Relaxed surfaces of MgPd4 (I4/m)

Miller indices refer to the conventional cell with roughly a = 6.2 Å, c = 3.9 Å. A slab's termination, or an adsorbate's site, needn't be the most stable one. Unless it was free, the lattice is the bulk crystal's, which may come from another functional.

A (121) slab (4 Mg and 16 Pd atoms), relaxed in RPBE:
20
Lattice="4.8908 0 0 -2.3776 7.098 0 0 0 21.2642" pbc="T T F"
Mg 4.052 1.37 7.181
Pd 1.623 2.796 7.188
Pd -0.813 4.205 7.183
Pd 1.638 5.603 7.202
Pd -0.803 7.038 7.186
Pd 0.807 1.387 9.482
Pd 3.264 2.818 9.481
Mg 0.83 4.233 9.464
Pd -1.602 5.649 9.491
Pd 0.856 7.084 9.466
Pd 2.464 1.41 11.784
Pd 0.03 2.841 11.783
Pd 2.495 4.242 11.798
Pd 0.062 5.677 11.773
Mg -2.37 7.093 11.8
Pd 1.651 0.023 14.081
Pd 4.106 1.432 14.076
Mg 1.676 2.858 14.084
Pd -0.737 4.288 14.079
Pd 1.712 5.722 14.063

A (121) slab with H added as an adsorbate (1 H, 8 Mg and 32 Pd atoms), relaxed in RPBE with the first 20 atoms held:
41
Lattice="2.5132 7.098 0 -9.7816 0 0 0 0 21.2642" pbc="T T F"
Mg -5.729 1.37 5.931
Mg -0.838 1.37 5.931
Pd -8.159 2.796 5.938
Pd -3.268 2.796 5.938
Pd -5.704 4.205 5.933
Pd -0.813 4.205 5.933
Pd -5.694 7.038 5.936
Pd -0.803 7.038 5.936
Pd -3.252 5.603 5.952
Pd 1.638 5.603 5.952
Pd -8.974 1.387 8.232
Pd -4.083 1.387 8.232
Pd -6.517 2.818 8.231
Pd -1.626 2.818 8.231
Mg -4.061 4.233 8.214
Mg 0.83 4.233 8.214
Pd -6.493 5.649 8.241
Pd -1.602 5.649 8.241
Pd -4.034 7.084 8.216
Pd 0.856 7.084 8.216
Mg -9.778 0.004 10.546
Pd -7.321 1.425 10.536
Pd -2.432 1.42 10.537
Pd -4.861 2.857 10.52
Pd 0.028 2.853 10.531
Pd -7.29 4.247 10.549
Pd -4.833 5.688 10.524
Pd 0.059 5.687 10.524
Mg -4.887 0.003 10.575
Pd -2.403 4.248 10.555
Pd -8.142 0.048 12.827
Pd -0.782 1.451 12.819
Mg -8.116 2.877 12.841
Mg -3.217 2.859 12.84
Pd -5.624 4.311 12.818
Pd -0.739 4.292 12.816
Pd 1.718 5.734 12.808
Pd -3.211 0.025 12.878
Pd -5.666 1.484 12.857
Pd -3.197 5.734 12.866
H -4.851 0.058 13.64

A (121) slab with H added as an adsorbate (1 H, 8 Mg and 32 Pd atoms), relaxed in RPBE with the first 20 atoms held:
41
Lattice="2.5132 7.098 0 -9.7816 0 0 0 0 21.2642" pbc="T T F"
Mg -5.729 1.37 5.931
Mg -0.838 1.37 5.931
Pd -8.159 2.796 5.938
Pd -3.268 2.796 5.938
Pd -5.704 4.205 5.933
Pd -0.813 4.205 5.933
Pd -5.694 7.038 5.936
Pd -0.803 7.038 5.936
Pd -3.252 5.603 5.952
Pd 1.638 5.603 5.952
Pd -8.974 1.387 8.232
Pd -4.083 1.387 8.232
Pd -6.517 2.818 8.231
Pd -1.626 2.818 8.231
Mg -4.061 4.233 8.214
Mg 0.83 4.233 8.214
Pd -6.493 5.649 8.241
Pd -1.602 5.649 8.241
Pd -4.034 7.084 8.216
Pd 0.856 7.084 8.216
Mg -4.892 0 10.544
Pd -7.325 1.418 10.536
Pd -2.428 1.406 10.541
Pd -4.86 2.841 10.531
Pd 0.012 2.829 10.546
Pd -2.403 4.247 10.541
Pd -4.836 5.68 10.523
Pd 0.052 5.679 10.523
Mg -7.26 7.092 10.539
Pd -7.295 4.238 10.553
Pd -8.123 0.023 12.824
Pd -3.248 0.031 12.822
Pd -5.676 1.45 12.824
Mg -8.115 2.856 12.844
Mg -3.2 2.876 12.833
Pd -5.636 4.291 12.826
Pd -3.182 5.731 12.809
Pd 1.717 5.755 12.801
Pd -0.788 1.424 12.935
Pd -0.726 4.325 12.858
H -0.692 2.915 13.815

A (121) slab with H added as an adsorbate (1 H, 8 Mg and 32 Pd atoms), relaxed in RPBE with the first 20 atoms held:
41
Lattice="2.5132 7.098 0 -9.7816 0 0 0 0 21.2642" pbc="T T F"
Mg -5.729 1.37 5.931
Mg -0.838 1.37 5.931
Pd -8.159 2.796 5.938
Pd -3.268 2.796 5.938
Pd -5.704 4.205 5.933
Pd -0.813 4.205 5.933
Pd -5.694 7.038 5.936
Pd -0.803 7.038 5.936
Pd -3.252 5.603 5.952
Pd 1.638 5.603 5.952
Pd -8.974 1.387 8.232
Pd -4.083 1.387 8.232
Pd -6.517 2.818 8.231
Pd -1.626 2.818 8.231
Mg -4.061 4.233 8.214
Mg 0.83 4.233 8.214
Pd -6.493 5.649 8.241
Pd -1.602 5.649 8.241
Pd -4.034 7.084 8.216
Pd 0.856 7.084 8.216
Mg -0.006 0.004 10.536
Pd -7.329 1.413 10.54
Pd -2.438 1.417 10.531
Pd -4.865 2.849 10.527
Pd 0.024 2.852 10.528
Pd -7.292 4.245 10.545
Pd -2.404 4.244 10.549
Pd -4.843 5.687 10.535
Pd 0.055 5.683 10.524
Mg -4.887 0.001 10.555
Pd -3.227 0.043 12.836
Pd -5.68 1.484 12.843
Pd -0.789 1.458 12.812
Mg -8.113 2.878 12.833
Mg -3.211 2.87 12.836
Pd -5.633 4.3 12.821
Pd -0.746 4.304 12.826
Pd -3.163 5.725 12.832
Pd 1.706 5.74 12.799
Pd -8.161 0.046 12.889
H -6.471 0.058 13.612

A (121) slab with O added as an adsorbate (8 Mg, 1 O and 32 Pd atoms), relaxed in RPBE with the first 20 atoms held:
41
Lattice="2.5132 7.098 0 -9.7816 0 0 0 0 21.2642" pbc="T T F"
Mg -5.729 1.37 5.931
Mg -0.838 1.37 5.931
Pd -8.159 2.796 5.938
Pd -3.268 2.796 5.938
Pd -5.704 4.205 5.933
Pd -0.813 4.205 5.933
Pd -5.694 7.038 5.936
Pd -0.803 7.038 5.936
Pd -3.252 5.603 5.952
Pd 1.638 5.603 5.952
Pd -8.974 1.387 8.232
Pd -4.083 1.387 8.232
Pd -6.517 2.818 8.231
Pd -1.626 2.818 8.231
Mg -4.061 4.233 8.214
Mg 0.83 4.233 8.214
Pd -6.493 5.649 8.241
Pd -1.602 5.649 8.241
Pd -4.034 7.084 8.216
Pd 0.856 7.084 8.216
Mg -9.778 0.002 10.545
Mg -4.875 0.004 10.537
Pd -7.323 1.42 10.548
Pd -4.859 2.864 10.524
Pd 0.036 2.858 10.523
Pd -2.404 4.255 10.54
Pd -4.848 5.708 10.542
Pd 0.072 5.696 10.514
Pd -2.412 1.428 10.555
Pd -7.291 4.24 10.564
Pd -3.229 0.021 12.826
Pd -5.622 1.444 12.789
Pd -0.835 1.471 12.842
Mg -3.216 2.881 12.843
Pd -5.6 4.293 12.82
Pd -0.752 4.331 12.796
Pd -3.164 5.729 12.802
Pd 1.714 5.715 12.806
Pd -5.562 7.092 12.879
Mg -8.065 2.932 12.965
O -8.932 1.453 13.983

A (121) slab with O added as an adsorbate (8 Mg, 1 O and 32 Pd atoms), relaxed in RPBE with the first 20 atoms held:
41
Lattice="2.5132 7.098 0 -9.7816 0 0 0 0 21.2642" pbc="T T F"
Mg -5.729 1.37 5.931
Mg -0.838 1.37 5.931
Pd -8.159 2.796 5.938
Pd -3.268 2.796 5.938
Pd -5.704 4.205 5.933
Pd -0.813 4.205 5.933
Pd -5.694 7.038 5.936
Pd -0.803 7.038 5.936
Pd -3.252 5.603 5.952
Pd 1.638 5.603 5.952
Pd -8.974 1.387 8.232
Pd -4.083 1.387 8.232
Pd -6.517 2.818 8.231
Pd -1.626 2.818 8.231
Mg -4.061 4.233 8.214
Mg 0.83 4.233 8.214
Pd -6.493 5.649 8.241
Pd -1.602 5.649 8.241
Pd -4.034 7.084 8.216
Pd 0.856 7.084 8.216
Pd -7.329 1.426 10.544
Pd -4.873 2.844 10.524
Pd 0.028 2.847 10.527
Pd -4.83 5.68 10.513
Pd 0.049 5.682 10.515
Mg -2.379 7.094 10.536
Mg 0.004 0.015 10.552
Pd -2.418 1.409 10.561
Pd -7.306 4.243 10.561
Pd -2.393 4.236 10.562
Pd -3.269 0.015 12.813
Pd -5.668 1.427 12.812
Mg -3.273 2.874 12.816
Pd -5.639 4.294 12.811
Pd -3.199 5.735 12.81
Pd 1.703 5.789 12.78
Pd -5.626 7.095 12.808
Mg -8.018 2.861 12.943
Pd -0.768 4.342 12.898
Pd -0.857 1.453 12.952
O 0.1 2.9 14.019
